Relaxed structures: Fd-3m ZrW2(110) on F-43m ZnSe(110)

1 cell of ZrW2(110) on 2 of ZnSe(110), with [1-10] along [001]; the film is strained by +4.9% and +4.9% in the plane and −3.4% along its normal. The learned potential PET-MAD placed the film on the substrate, for up to three pairs of terminations. DFT then relaxed up to 6 Å on each side of the interface, with the rest of the substrate held and the rest of the film rigid, and the same atoms of each slab alone.

The interface (20 Se, 20 W, 20 Zn and 10 Zr atoms), relaxed in r2SCAN+rVV10:
70
Lattice="0 5.6447 0 -7.9828 0 0 0 0 44.8" pbc="T T F"
Se -3.995 4.357 6.613
Se -0.003 4.357 6.613
Zn -5.992 3.236 7.246
Zn -2 3.236 7.246
Zn -3.991 5.633 8.682
Zn 0.001 5.633 8.682
Se -5.988 1.408 8.783
Se -1.996 1.408 8.783
Se -3.991 4.252 10.738
Se 0 4.252 10.738
Zn -5.986 2.833 10.782
Zn -1.994 2.833 10.782
Zn -3.991 0 12.751
Zn 0 0 12.751
Se -5.987 1.411 12.751
Se -1.996 1.411 12.751
Zn -5.987 2.822 14.747
Zn -1.996 2.822 14.747
Se -3.991 4.234 14.747
Se 0 4.234 14.747
Zn -3.991 0 16.743
Zn 0 0 16.743
Se -5.987 1.411 16.743
Se -1.996 1.411 16.743
Zn -5.987 2.822 18.738
Zn -1.996 2.822 18.738
Se -3.991 4.234 18.738
Se 0 4.234 18.738
Zn -7.957 0.047 20.699
Se -2.034 1.349 20.694
Se -5.981 1.442 20.738
Zn -4.055 5.603 20.771
Zn -2.079 2.939 22.47
Se -0.002 4.183 22.621
Zn -5.921 2.823 22.778
Se -4.003 4.327 22.849
Se -5.764 1.045 24.555
Zn -0.534 4.92 24.847
Se -2.332 2.107 24.87
Zn -3.734 4.884 25.482
W -7.704 2.188 25.634
W -1.593 0.693 26.832
Zr -4.537 2.162 26.846
W -1.647 3.636 26.853
Zr -6.575 4.959 26.942
W -7.555 2.159 28.086
W -3.583 4.995 28.075
W -5.546 0.759 29.391
Zr -2.528 2.171 29.388
W -5.552 3.583 29.395
Zr -0.599 4.993 29.414
W -7.542 2.179 30.692
W -3.557 4.999 30.711
W -1.556 0.767 31.987
Zr -4.563 2.18 31.987
W -1.554 3.588 31.986
Zr -6.527 5.001 31.99
W -7.525 2.179 33.234
W -3.539 5.002 33.297
W -5.521 0.755 34.597
Zr -2.543 2.175 34.632
W -5.523 3.602 34.598
Zr -0.6 5 34.578
W -7.535 2.18 35.81
W -3.582 5.003 36.017
Zr -4.704 2.178 37.026
Zr -6.69 5 37.034
W -1.574 0.737 37.092
W -1.57 3.619 37.099
W -7.745 2.181 38.205

The strained slab of Fd-3m ZrW2(110) alone (20 W and 10 Zr atoms), relaxed in r2SCAN+rVV10:
30
Lattice="0 5.6447 0 -7.9828 0 0 0 0 25.6" pbc="T T F"
W -7.771 2.168 6.555
W -1.627 0.734 7.691
W -1.628 3.598 7.69
Zr -4.695 2.165 7.786
Zr -6.765 4.987 7.752
W -3.52 4.988 8.891
W -7.632 2.165 8.969
W -5.593 0.749 10.216
Zr -2.586 2.165 10.204
W -5.593 3.581 10.216
Zr -0.649 4.987 10.249
W -7.582 2.165 11.536
W -3.598 4.987 11.506
W -1.603 0.753 12.805
Zr -4.61 2.166 12.805
W -1.602 3.575 12.804
Zr -6.574 4.987 12.808
W -7.572 2.166 14.052
W -3.587 4.988 14.116
W -5.568 0.741 15.416
W -5.57 3.588 15.416
Zr -0.647 4.986 15.396
Zr -2.59 2.161 15.45
W -7.582 2.166 16.628
W -3.63 4.989 16.835
Zr -4.751 2.164 17.844
W -1.621 0.723 17.91
W -1.617 3.605 17.917
Zr -6.737 4.986 17.852
W -7.792 2.167 19.023

The interface (20 Se, 20 W, 20 Zn and 10 Zr atoms), relaxed in r2SCAN+rVV10:
70
Lattice="0 5.6447 0 -7.9828 0 0 0 0 44.8" pbc="T T F"
Se -3.995 4.357 6.666
Se -0.003 4.357 6.666
Zn -5.992 3.236 7.299
Zn -2 3.236 7.299
Zn -3.991 5.633 8.735
Zn 0.001 5.633 8.735
Se -5.988 1.408 8.836
Se -1.996 1.408 8.836
Zn -5.986 2.833 10.835
Zn -1.994 2.833 10.835
Se -3.991 4.252 10.791
Se 0 4.252 10.791
Zn -3.991 0 12.804
Zn 0 0 12.804
Se -5.987 1.411 12.804
Se -1.996 1.411 12.804
Zn -5.987 2.822 14.8
Zn -1.996 2.822 14.8
Se -3.991 4.234 14.8
Se 0 4.234 14.8
Zn -3.991 0 16.796
Zn 0 0 16.796
Se -5.987 1.411 16.796
Se -1.996 1.411 16.796
Zn -5.987 2.822 18.791
Zn -1.996 2.822 18.791
Se -3.991 4.234 18.791
Se 0 4.234 18.791
Zn -0.043 0.105 20.703
Se -5.945 1.355 20.73
Zn -3.939 5.602 20.82
Se -2.031 1.464 20.854
Zn -5.904 2.913 22.545
Se -0.004 4.171 22.533
Se -3.954 4.316 22.911
Zn -2.012 2.798 22.957
Zn -7.484 4.864 24.712
Se -5.783 1.884 24.825
Se -1.658 1.776 25.227
Zn -4.551 4.755 25.34
W -6.671 3.367 26.744
Zr -1.712 4.772 26.739
W -6.657 0.488 26.778
Zr -3.784 1.933 26.782
W -0.667 1.938 27.858
W -4.71 4.757 27.903
W -2.683 0.53 29.194
Zr -5.727 1.947 29.249
W -2.682 3.349 29.199
Zr -7.688 4.762 29.238
W -0.678 1.942 30.499
W -4.677 4.763 30.533
W -6.673 0.53 31.802
Zr -3.663 1.943 31.807
W -6.675 3.353 31.803
Zr -1.699 4.766 31.804
W -0.686 1.943 33.103
W -4.678 4.767 33.105
W -2.681 0.531 34.417
Zr -5.69 1.941 34.443
W -2.679 3.353 34.416
Zr -7.656 4.764 34.443
W -0.712 1.944 35.739
W -4.648 4.766 35.741
Zr -3.673 1.94 36.935
Zr -1.686 4.765 36.935
W -6.671 0.524 37.061
W -6.676 3.347 37.065
W -0.596 1.937 38.151
W -4.77 4.759 38.151

The strained slab of Fd-3m ZrW2(110) alone (20 W and 10 Zr atoms), relaxed in r2SCAN+rVV10:
30
Lattice="0 5.6447 0 -7.9828 0 0 0 0 25.6" pbc="T T F"
W -6.684 0.553 7.133
Zr -3.748 1.965 7.142
W -6.684 3.375 7.132
Zr -1.638 4.787 7.142
W -0.641 1.964 8.212
W -4.743 4.786 8.213
W -2.693 0.553 9.499
Zr -5.722 1.964 9.538
W -2.693 3.376 9.499
Zr -7.646 4.786 9.537
W -0.707 1.964 10.826
W -4.678 4.786 10.828
W -6.684 0.551 12.104
Zr -3.674 1.964 12.108
W -6.685 3.375 12.105
Zr -1.71 4.788 12.106
W -0.697 1.964 13.405
W -4.689 4.789 13.406
W -2.692 0.553 14.719
Zr -5.701 1.963 14.745
W -2.69 3.374 14.718
Zr -7.666 4.785 14.745
W -0.723 1.965 16.041
W -4.659 4.787 16.043
Zr -3.684 1.962 17.236
Zr -1.697 4.787 17.237
W -6.681 0.546 17.363
W -6.686 3.369 17.367
W -0.607 1.958 18.453
W -4.78 4.78 18.453

The interface (20 Se, 20 W, 20 Zn and 10 Zr atoms), relaxed in r2SCAN+rVV10:
70
Lattice="0 5.6447 0 -7.9828 0 0 0 0 44.8" pbc="T T F"
Se -3.995 4.357 7.172
Se -0.003 4.357 7.172
Zn -5.992 3.236 7.805
Zn -2 3.236 7.805
Zn -3.991 5.633 9.241
Zn 0.001 5.633 9.241
Se -5.988 1.408 9.342
Se -1.996 1.408 9.342
Zn -5.986 2.833 11.341
Zn -1.994 2.833 11.341
Se -3.991 4.252 11.297
Se 0 4.252 11.297
Zn -3.991 0 13.31
Zn 0 0 13.31
Se -5.987 1.411 13.31
Se -1.996 1.411 13.31
Zn -5.987 2.822 15.306
Zn -1.996 2.822 15.306
Se -3.991 4.234 15.306
Se 0 4.234 15.306
Zn -3.991 0 17.302
Zn 0 0 17.302
Se -5.987 1.411 17.302
Se -1.996 1.411 17.302
Zn -5.987 2.822 19.297
Zn -1.996 2.822 19.297
Se -3.991 4.234 19.297
Se 0 4.234 19.297
Zn -3.943 0.153 21.125
Se -6.03 1.346 21.206
Se -1.949 1.477 21.374
Zn -0.064 5.555 21.396
Zn -5.833 2.864 23.015
Se -4.004 4.418 23.085
Se -7.745 4.18 23.41
Zn -2.494 2.572 23.528
Se -1.176 0.655 25.387
Se -5.608 1.811 25.384
Zn -1.088 3.523 25.351
Zn -4.093 4.749 25.472
W -3.09 2.058 26.226
W -7.061 5.108 26.233
W -5.099 3.406 27.485
W -5.073 0.534 27.569
Zr -0.032 2.021 27.561
Zr -2.106 4.817 27.598
W -3.071 2.007 28.777
W -7.084 4.814 28.769
W -1.075 0.595 30.106
Zr -6.035 1.989 30.109
W -1.078 3.415 30.103
Zr -4.099 4.808 30.12
W -3.077 1.996 31.385
W -7.07 4.821 31.387
W -5.074 0.584 32.684
Zr -0.099 1.997 32.685
W -5.073 3.405 32.683
Zr -2.063 4.818 32.688
W -3.074 1.997 33.975
W -7.066 4.821 33.976
W -1.078 0.586 35.319
Zr -6.029 1.995 35.272
W -1.079 3.407 35.316
Zr -4.111 4.816 35.27
W -3.072 2 36.634
W -7.062 4.823 36.64
W -5.07 0.592 37.644
Zr -0.043 2 37.646
W -5.069 3.41 37.643
Zr -2.113 4.82 37.645

The strained slab of Fd-3m ZrW2(110) alone (20 W and 10 Zr atoms), relaxed in r2SCAN+rVV10:
30
Lattice="0 5.6447 0 -7.9828 0 0 0 0 25.6" pbc="T T F"
W -3.191 2.027 7.18
W -6.967 4.85 7.181
W -5.079 0.618 8.294
W -5.079 3.44 8.294
Zr -0.092 2.03 8.393
Zr -2.082 4.853 8.393
W -3.072 2.03 9.59
W -7.085 4.852 9.59
W -1.087 0.619 10.929
Zr -6.067 2.03 10.897
W -1.087 3.442 10.928
Zr -4.09 4.852 10.898
W -3.083 2.029 12.193
W -7.075 4.854 12.194
W -5.08 0.617 13.492
Zr -0.104 2.03 13.493
W -5.078 3.439 13.491
Zr -2.068 4.852 13.495
W -3.08 2.031 14.783
W -7.072 4.854 14.784
W -1.083 0.619 16.127
Zr -6.034 2.028 16.079
W -1.085 3.441 16.124
Zr -4.117 4.849 16.077
W -3.078 2.033 17.442
W -7.067 4.856 17.448
W -5.075 0.625 18.452
Zr -0.048 2.034 18.454
W -5.074 3.443 18.451
Zr -2.118 4.853 18.453
